Relaxed structures: amorphous Al65Zr23Hf6La6 oxide

A learned potential made each cell by melting and quenching, and DFT then relaxed it at 0 K.

A cell of the glass, with its volume free (Al24Hf2La2O61Zr9), relaxed in r2SCAN+rVV10:
98
Lattice="10.3989 0 0 0 10.3989 0 0 0 10.3989" pbc="T T T"
O 7.368 5.068 0.271
O 6.855 7.594 0.313
O 4.691 4.862 0.398
Hf 10.155 2.273 0.542
Al 9.103 5.249 0.557
O 10.003 6.752 0.72
O 2.278 8.037 0.73
Al 3.092 3.954 0.856
O 1.66 2.482 1.034
Al 1.963 9.714 1.078
O 7.156 2.25 1.212
Al 1.244 6.738 1.342
La 8.611 8.83 1.454
O 2.282 5.34 1.619
Zr 6.068 6.3 1.64
La 5.463 0.28 1.858
O 0.433 9.866 1.868
O 3.048 0.316 2.012
O 9.211 4.328 2.07
O 9.476 1.658 2.4
O 3.662 3.207 2.427
Al 2.505 1.908 2.488
O 5.276 8.249 2.461
Al 8.133 2.862 2.577
O 6.775 4.342 2.845
O 7.84 6.747 2.798
O 4.618 5.672 2.948
O 1.301 6.87 3.125
Al 2.88 5.939 3.252
O 7.487 9.96 3.324
Al 8.36 5.103 3.542
O 5.375 1.787 3.623
Hf 0.135 0.336 3.679
O 1.448 1.89 3.895
Zr 5.08 3.876 3.906
O 9.643 8.517 3.903
O 8.551 3.405 4.242
Al 4.934 8.099 4.183
Al 0.813 7.872 4.439
O 3.428 7.241 4.54
Al 8.083 7.667 4.457
O 1.579 9.453 4.526
O 2.908 4.717 4.631
O 6.308 7.247 4.873
Al 7.74 0.049 5.015
O 8.855 6.028 5.017
O 9.267 0.971 5.146
Al 4.961 1.107 5.222
O 5.072 9.607 5.266
O 3.202 0.935 5.475
Al 9.291 2.684 5.629
O 6.275 4.638 5.636
O 6.722 1.274 5.782
Zr 2.425 2.856 5.757
O 4.592 2.88 5.757
O 8.001 8.892 5.801
Al 2.895 6.125 5.911
O 1.277 7.106 5.994
Al 2.327 9.933 6.053
O 0.466 3.144 6.243
Al 6.072 6.255 6.3
Al 8.706 5.365 6.697
O 0.906 0.087 6.855
O 8.346 3.605 6.856
O 4.42 6.404 6.868
Zr 6.338 2.958 7.001
O 2.454 4.81 7.114
Al 5.017 9.553 7.08
O 7.548 6.58 7.284
O 3.297 9.246 7.429
Al 8.015 8.471 7.509
O 5.005 0.88 7.61
O 2.534 2.318 7.746
O 10.164 5.484 7.67
Al 0.616 7.019 7.659
O 6.231 8.689 7.988
O 8.348 10.25 8.029
O 9.782 8.216 8.069
Zr 0.909 3.79 8.306
O 5.403 4.182 8.343
Zr 10.38 10.309 8.495
Zr 3.834 5.514 8.731
O 2.042 7.051 8.653
O 0.264 1.932 8.935
O 7.103 2.251 8.875
Zr 3.525 1.055 8.979
Al 7.691 0.695 9.424
Al 2.989 8.376 9.395
O 4.461 7.268 9.528
O 2.419 4.287 9.616
Al 5.752 8.577 9.735
O 1.802 10.067 9.675
O 4.26 9.658 9.922
O 9.958 4.056 9.987
O 9.222 0.506 10.348
O 4.402 2.197 10.345
Zr 6.159 3.467 10.267
O 6.741 10.024 10.388

A cell of the glass, with its volume free (Al24Hf3La2O61Zr8), relaxed in r2SCAN+rVV10:
98
Lattice="10.4406 0 0 0 10.4406 0 0 0 10.4406" pbc="T T T"
O 6.547 8.917 0.082
O 9.311 9.688 0.128
O 10.034 2.006 0.353
La 4.699 4.408 0.434
Al 10.04 5.64 0.529
Zr 8.296 3.022 0.769
O 3.255 2.56 0.992
O 4.767 7.399 1.026
O 7.188 1.115 1.07
Zr 2.516 7.099 1.069
Hf 0.29 0.265 1.213
Hf 6.973 7.129 1.334
Zr 4.813 9.407 1.54
O 9.144 4.638 1.757
O 0.588 6.548 1.814
O 2.954 5.344 1.983
O 6.142 5.564 2.239
O 3.144 8.593 2.465
O 0.61 9.055 2.47
O 4.937 0.683 2.586
Al 3.723 1.996 2.572
Al 6.518 1.653 2.7
O 7.919 2.826 2.739
O 6.462 8.702 2.657
O 2.245 0.757 2.806
O 5.311 3.073 2.753
O 8.502 7.109 2.806
Al 10.192 7.61 3.003
O 10.208 1.044 3.097
O 0.604 3.517 3.086
Al 2.061 4.498 3.266
Al 2.045 9.555 3.433
Al 9.303 3.74 3.485
Al 5.691 4.568 3.611
Al 1.281 1.994 3.752
O 2.884 2.994 3.754
O 7.219 0.722 4.021
Al 7.171 9.38 4.114
Al 8.161 6.127 4.22
Al 8.959 0.873 4.4
O 8.942 9.397 4.396
O 7.153 4.71 4.536
O 9.587 5.179 4.546
O 1.949 5.482 4.716
O 0.075 7.452 4.756
O 9.27 2.61 4.927
O 4.851 5.183 5.121
O 1.806 9.579 5.164
O 3.777 7.664 5.329
O 6.212 9.1 5.528
O 1.353 1.725 5.556
Al 3.367 6.029 5.571
O 7.513 6.943 5.581
O 4.256 0.677 5.794
Zr 0.056 9.109 5.973
Al 6.401 5.505 6.082
Zr 0.23 5.822 6.124
O 9.456 0.544 6.168
Al 10.291 2.335 6.334
Al 2.877 1.504 6.446
Hf 4.298 9.212 6.351
O 0.621 3.932 6.83
O 3.503 3.081 6.853
Al 7.014 8.188 6.859
O 6.83 4.198 7.247
O 2.586 5.699 7.233
O 0.782 7.514 7.281
O 6.123 6.69 7.537
Al 2.25 3.989 7.581
O 8.569 8.814 7.582
La 5.806 2.042 7.685
O 9.165 6.127 7.683
O 5.713 9.169 7.874
Al 9.208 0.307 7.955
O 9.915 1.994 8.043
O 3.195 8.396 7.999
O 2.839 0.758 8.103
O 0.325 9.8 8.129
Al 2.126 6.947 8.526
O 7.692 0.718 8.791
Zr 7.661 5.265 8.779
Zr 9.953 7.901 9.003
Al 2.314 9.766 9.093
O 1.826 3.25 9.157
O 4.549 2.529 9.327
Al 0.1 2.94 9.346
Zr 5.028 7.828 9.278
O 0.78 6.126 9.612
O 9.432 4.265 9.737
O 3.415 6.405 9.698
Al 2.932 1.902 9.789
O 1.484 8.356 9.911
O 6.895 3.702 9.978
O 6.304 6.243 9.973
O 3.937 9.528 10.155
Al 7.628 10.315 10.334
O 1.783 0.573 10.367
O 8.743 6.83 10.428

A cell of the glass, with its volume free (Al25Hf2La3O64Zr9), relaxed in r2SCAN+rVV10:
103
Lattice="10.8442 0 0 0 10.8442 0 0 0 10.8442" pbc="T T T"
O 3.178 1.44 0.016
O 7.286 9.026 0.116
Zr 9.319 8.384 0.177
Zr 2.925 3.418 0.324
O 1.009 3.838 0.307
O 3.841 5.244 0.276
O 0.385 0.817 0.431
Al 2.042 0.286 0.628
Al 8.056 3.095 0.629
La 6.19 5.638 0.605
Al 2.973 8.258 0.578
O 8.886 1.582 0.711
O 9.271 4.413 0.784
O 10.243 7.066 1.176
O 4.649 8.161 1.174
Zr 5.896 9.665 1.371
O 6.753 3.374 1.684
Al 10.087 0.885 1.814
O 9.617 9.985 1.752
O 1.877 8.056 1.881
Al 9.386 5.786 1.955
O 7.783 6.514 2.237
O 2.316 0.038 2.342
O 3.004 2.868 2.306
O 5.658 0.357 2.846
O 5.411 5.15 2.839
O 7.351 9.191 3.012
O 10.346 1.986 3.17
Al 6.307 3.66 3.313
Zr 3.714 1.162 3.353
Al 9.219 9.62 3.438
O 10.101 5.288 3.473
Zr 2.013 8.941 3.53
La 1.179 3.762 3.687
Al 7.504 7.364 3.796
Al 4.76 6.241 3.996
O 0.111 9.94 4.015
O 3.216 7.009 4.092
Al 6.764 10.555 4.102
O 8.445 0.261 4.249
O 5.117 2.662 4.228
O 3.735 9.82 4.161
O 5.792 7.633 4.276
O 7.706 3.341 4.382
O 9.099 8.079 4.354
O 2.567 1.815 4.815
Hf 9.173 2.105 4.88
O 7.705 5.901 4.934
Al 9.312 5.171 5.073
O 1.144 7.863 5.119
Al 4.833 8.881 5.183
O 5.06 5.217 5.436
O 1.888 5.078 5.518
O 10.25 3.756 5.565
Al 10.322 7.855 5.601
O 6.037 10.069 5.572
Al 4.729 3.495 5.686
Al 2.47 6.805 5.733
Al 0.369 10.417 5.675
O 0 1.232 5.951
Al 6.719 5.266 6.311
O 1.97 10.346 6.314
O 10.03 6.312 6.38
O 4.014 7.859 6.435
O 10.277 9.285 6.665
O 3.508 3.141 6.837
Zr 2.264 1.476 6.854
O 8.643 1.886 6.953
O 5.844 3.708 7.122
O 8.111 4.674 7.344
O 6.682 6.729 7.292
Hf 0.909 4.959 7.354
O 1.882 6.742 7.461
Al 10.318 1.924 7.605
O 0.953 2.89 7.606
Al 5.117 7.31 7.745
Zr 7.344 2.811 8.24
Al 4.182 4.011 8.235
Zr 8.6 6.536 8.241
O 8.189 8.673 8.162
O 3.361 0.638 8.298
Al 9.671 9.729 8.316
La 2.154 9.104 8.401
O 10.822 0.41 8.48
O 4.58 5.798 8.536
O 6.189 1.102 8.553
O 5.202 8.72 8.734
O 2.448 4.497 8.856
O 10.389 5.313 8.883
Zr 6.716 9.969 9.112
O 9.745 2.67 9.288
O 10.539 8.645 9.448
O 8.68 10.749 9.482
Al 4.512 1.2 9.571
O 4.547 3.014 9.61
Al 3.157 5.899 9.61
O 7.288 3.679 10
O 2.569 7.399 9.988
Al 9.914 1.042 10.061
O 8.179 6.687 10.124
Al 10.4 4.162 10.225
O 2.537 9.752 10.611
O 5.412 10.834 10.652

A cell of the glass, with its volume free (Al26Hf2La2O64Zr9), relaxed in r2SCAN+rVV10:
103
Lattice="10.603 0 0 0 10.603 0 0 0 10.603" pbc="T T T"
O 1.375 8.137 0.062
La 7.175 1.226 0.156
O 3.68 5.155 0.299
Al 2.66 6.831 0.339
Al 10.383 1.435 0.494
O 0.961 0.133 0.561
Al 4.935 9.386 0.645
Al 5.217 4.358 0.775
La 9.426 4.882 0.796
O 0.287 3.038 0.979
O 3.605 10.576 0.957
Zr 2.232 3.714 1.071
O 1.256 5.542 1.121
O 5.095 2.687 1.182
O 9.729 8.71 1.364
Al 6.584 7.023 1.519
O 9.07 1.144 1.609
O 5.857 0.185 1.806
O 6.073 5.332 1.926
Zr 1.164 8.94 1.866
Al 4.267 1.34 2.003
O 5.548 8.357 2.036
O 2.799 7.368 2.12
O 2.681 2.177 2.391
O 7.893 6.697 2.706
O 8.503 4.071 2.801
O 2.961 4.634 2.786
O 0.369 7.218 2.917
Al 1.69 5.949 2.999
Al 9.136 0.431 3.163
Zr 9.208 8.016 3.377
O 2.559 9.593 3.42
O 0.04 10.125 3.381
Al 7.027 4.954 3.471
O 7.946 9.754 3.489
O 4.59 0.969 3.74
Al 3.359 8.03 3.687
Zr 5.916 9.949 3.67
O 0.817 4.426 3.791
Al 2.374 3.258 3.853
Al 1.494 0.089 4.256
Hf 9.738 3.562 4.365
O 8.986 1.572 4.479
O 1.275 1.861 4.52
O 6.459 3.371 4.489
O 2.291 6.931 4.556
O 4.826 8.37 4.636
Al 5.205 2.137 4.921
O 6.24 5.82 4.874
O 3.699 3.318 4.993
O 8.615 4.98 5.204
O 6.458 0.615 5.349
O 9.425 7.801 5.293
O 1.306 10.397 5.941
Al 8.094 1.073 6.021
Al 7.126 4.238 5.978
Al 0.687 1.57 6.23
Hf 5.299 6.973 6.192
O 10.529 3.26 6.278
Al 2.154 6.756 6.304
O 3.611 5.721 6.382
Al 4.136 3.929 6.597
O 4.698 1.978 6.651
O 7.774 2.668 6.761
Zr 9.056 6.587 6.785
O 9.707 1 6.927
O 7.091 7.264 6.949
O 0.62 6.194 7.034
O 5.79 4.415 7.128
O 2.564 8.254 7.217
O 5.196 9.111 7.459
O 7.629 10.553 7.517
Al 1.734 9.876 7.562
Zr 5.636 0.56 7.669
O 1.668 1.554 7.663
O 8.257 4.824 7.725
Zr 9.459 3.06 8.058
O 3.404 3.947 8.216
O 8.938 7.996 8.218
O 4.884 6.884 8.32
Al 9.308 10.594 8.38
O 0.255 9.669 8.517
Al 2.11 2.878 8.631
Al 6.759 3.843 8.648
Al 3.853 8.414 8.567
Al 0.89 5.7 8.72
Zr 6.98 8.394 8.781
O 3.02 10.144 8.818
O 6.15 2.09 8.88
O 0.679 3.945 8.882
Al 4.136 5.416 9.062
O 2.462 6.264 9.175
O 9.682 1.461 9.445
O 5.716 4.717 9.734
O 10.166 6.325 9.663
O 8.189 3.503 9.818
O 8.474 9.79 9.788
O 5.83 9.985 9.775
Zr 10.02 8.355 9.971
O 2.55 2.177 10.167
Al 2.492 0.404 10.287
O 3.982 8.09 10.381
O 7.185 7.33 10.501

A cell of the glass, with its volume free (Al24Hf2La2O61Zr9), relaxed in r2SCAN+rVV10:
98
Lattice="10.6088 0 0 0 10.6088 0 0 0 10.6088" pbc="T T T"
O 9.055 0.226 0.025
Zr 4.447 0.629 0.122
O 6.14 1.73 0.131
Al 2.278 5.317 0.074
Al 5.481 5.671 0.12
Al 7.211 3.155 0.22
O 8.962 5.766 0.172
O 7.715 8.502 0.31
O 0.726 4.313 0.373
O 2.85 1.898 0.529
Zr 1.642 8.311 0.516
O 3.953 5.051 0.828
O 5.369 9.542 0.92
Al 1.258 1.301 1.166
O 10.046 8.376 1.236
O 6.445 6.035 1.505
O 1.634 6.343 1.547
Zr 8.239 6.862 1.607
O 1.166 10.214 1.667
La 7.393 0.348 1.751
O 7.694 3.011 1.891
O 3.27 8.374 2.177
O 4.371 0.675 2.251
O 0.164 2.114 2.272
Zr 0.408 4.574 2.38
Al 3.913 4.427 2.484
Al 10.482 9.428 2.605
Al 4.577 9.501 2.627
O 2.333 3.74 2.886
O 9.495 5.757 2.87
O 5.035 3.219 2.992
Al 6.76 3.289 3.317
O 6.27 9.512 3.283
O 9.248 10.508 3.295
O 8.331 7.837 3.524
O 3.978 5.685 3.698
Zr 2.519 7.201 3.661
O 0.647 8.337 3.767
O 6.691 1.595 3.995
Hf 4.718 1.345 4.114
Hf 10.011 1.656 4.196
O 10.535 3.615 4.179
O 1.16 5.725 4.158
O 7.151 4.607 4.378
O 3.983 10.038 4.36
Zr 9.92 6.932 4.576
Zr 1.839 3.667 4.875
Zr 7.511 9.245 4.877
O 1.124 1.698 5.191
O 3.58 2.539 5.31
O 3.478 7.66 5.297
La 5.425 6.085 5.511
O 8.687 2.568 5.593
Al 8.194 4.268 5.763
O 5.929 8.393 5.817
O 9.561 5.353 5.899
O 8.941 8.223 5.881
Al 4.261 9.145 5.907
O 9.871 0.261 5.955
O 4.7 0.469 6.54
O 7.358 10.587 6.455
O 1.933 4.818 6.58
O 0.555 7.283 6.669
Al 8.466 1.307 6.817
Al 0.646 1.187 6.885
Al 3.643 1.865 7.036
O 6.985 4.643 6.984
Al 0.337 5.592 7.025
Zr 10.259 8.964 7.321
O 1.928 2.309 7.541
O 1.379 10.285 7.451
Al 6.134 0.353 7.649
O 4.521 3.324 7.598
O 4.213 5.964 7.622
O 3.691 8.796 7.678
Al 3.21 4.554 7.786
O 6.948 1.957 7.889
O 9.797 1.558 7.966
Al 6.216 3.589 8.109
O 10.481 4.868 8.451
O 8.756 9.056 8.524
Al 2.722 10.014 8.531
Al 3.865 7.317 8.66
O 3.51 1.06 8.783
O 5.802 10.067 9.091
Al 2.22 2.363 9.432
O 2.653 4.102 9.363
O 0.439 8.759 9.525
Al 9.652 1.56 9.697
O 2.535 6.856 9.745
O 6.245 4.291 9.806
O 5.297 7.209 9.767
Al 9.867 4.56 9.974
O 0.734 1.608 10.072
O 8.818 3.078 10.054
Al 6.147 8.723 10.167
Al 9.341 9.091 10.21
O 2.981 9.605 10.206

A cell of the glass, with its volume free (Al24Hf3La2O61Zr8), relaxed in r2SCAN+rVV10:
98
Lattice="10.3033 0 0 0 10.3033 0 0 0 10.3033" pbc="T T T"
La 9.305 3.131 0.061
O 5.5 0.198 0.168
O 2.681 9.251 0.164
O 9.416 0.277 0.292
Al 3.456 5.281 0.553
Zr 1.271 0.299 0.694
Al 4.415 9.196 0.825
O 1.85 5.972 0.99
O 7.528 1.967 1.064
O 3.515 3.45 1.115
La 5.933 3.6 1.345
Zr 7.474 10.219 1.263
O 9.764 6.555 1.464
O 7.023 6.009 1.795
O 5.951 8.509 1.791
O 2.382 1.388 2.099
O 4.324 5.586 2.113
O 9.853 4.062 2.246
O 0.936 9.249 2.226
Al 0.724 5.537 2.367
O 8.532 8.74 2.459
O 3.798 9.672 2.477
Al 8.412 6.946 2.64
Al 2.959 2.98 2.795
Al 5.592 6.508 2.902
Al 2.401 8.412 2.982
O 6.665 0.503 3.176
O 9.31 0.961 3.176
O 1.99 4.441 3.174
Al 9.837 9.613 3.26
O 4.719 3.063 3.377
O 1.408 6.908 3.51
O 4.025 7.566 3.499
Al 3.019 0.569 3.64
Al 9.136 4.153 3.834
Al 7.872 1.522 3.947
O 7.472 3.337 3.935
O 6.883 7.304 3.924
Zr 5.7 9.13 3.875
O 9.282 5.952 4.008
Zr 3.222 5.727 4.237
O 2.477 2.091 4.392
O 2.132 9.51 4.391
O 5.353 5.441 4.492
Al 5.748 3.727 4.681
O 4.515 0.294 4.801
O 9.838 8.994 4.913
O 10.078 3.315 5.111
Hf 0.324 7.112 5.437
Al 1.577 3.052 5.516
O 7.047 9.187 5.582
O 2.723 4.404 5.662
O 4.936 8.034 5.732
O 7.998 1.398 5.752
O 2.406 6.927 5.794
Hf 6.721 7.091 6.061
Zr 3.201 8.927 6.052
Al 4.588 1.365 6.228
O 5.267 2.986 6.208
Al 9.378 2.317 6.43
O 0.375 1.123 6.492
Al 10.128 9.774 6.486
O 7.082 5.065 6.592
O 0.389 5.483 6.607
O 8.738 7.107 6.615
O 3.032 0.709 6.686
Al 7.283 0.088 6.771
O 1.041 8.596 6.943
O 1.621 3.049 7.353
O 5.744 0.632 7.481
O 4.221 5.659 7.469
Hf 2.205 5.159 7.556
Zr 8.938 5.304 7.695
O 8.753 9.903 7.681
Al 1.851 1.326 7.815
O 8.92 3.231 7.818
O 3.546 8.808 8.006
Zr 5.779 4.513 8.135
O 6.082 7.187 8.087
Al 4.223 7.224 8.467
O 1.098 0.054 8.813
O 2.323 6.861 8.797
Al 1.861 8.648 8.781
Al 5.104 1.192 9.083
O 3.353 1.562 9.068
O 5.782 2.808 9.224
O 2.798 4.419 9.32
O 7.525 5.263 9.285
O 10.261 5.26 9.255
Al 9.263 9.345 9.319
O 0.222 8.149 9.55
Al 2.68 2.861 10.01
O 5.12 5.295 10.005
O 7.757 8.67 9.995
Zr 6.582 6.998 10.19
O 4.665 7.695 10.154
O 1.073 2.287 10.28
Al 0.51 6.577 10.281
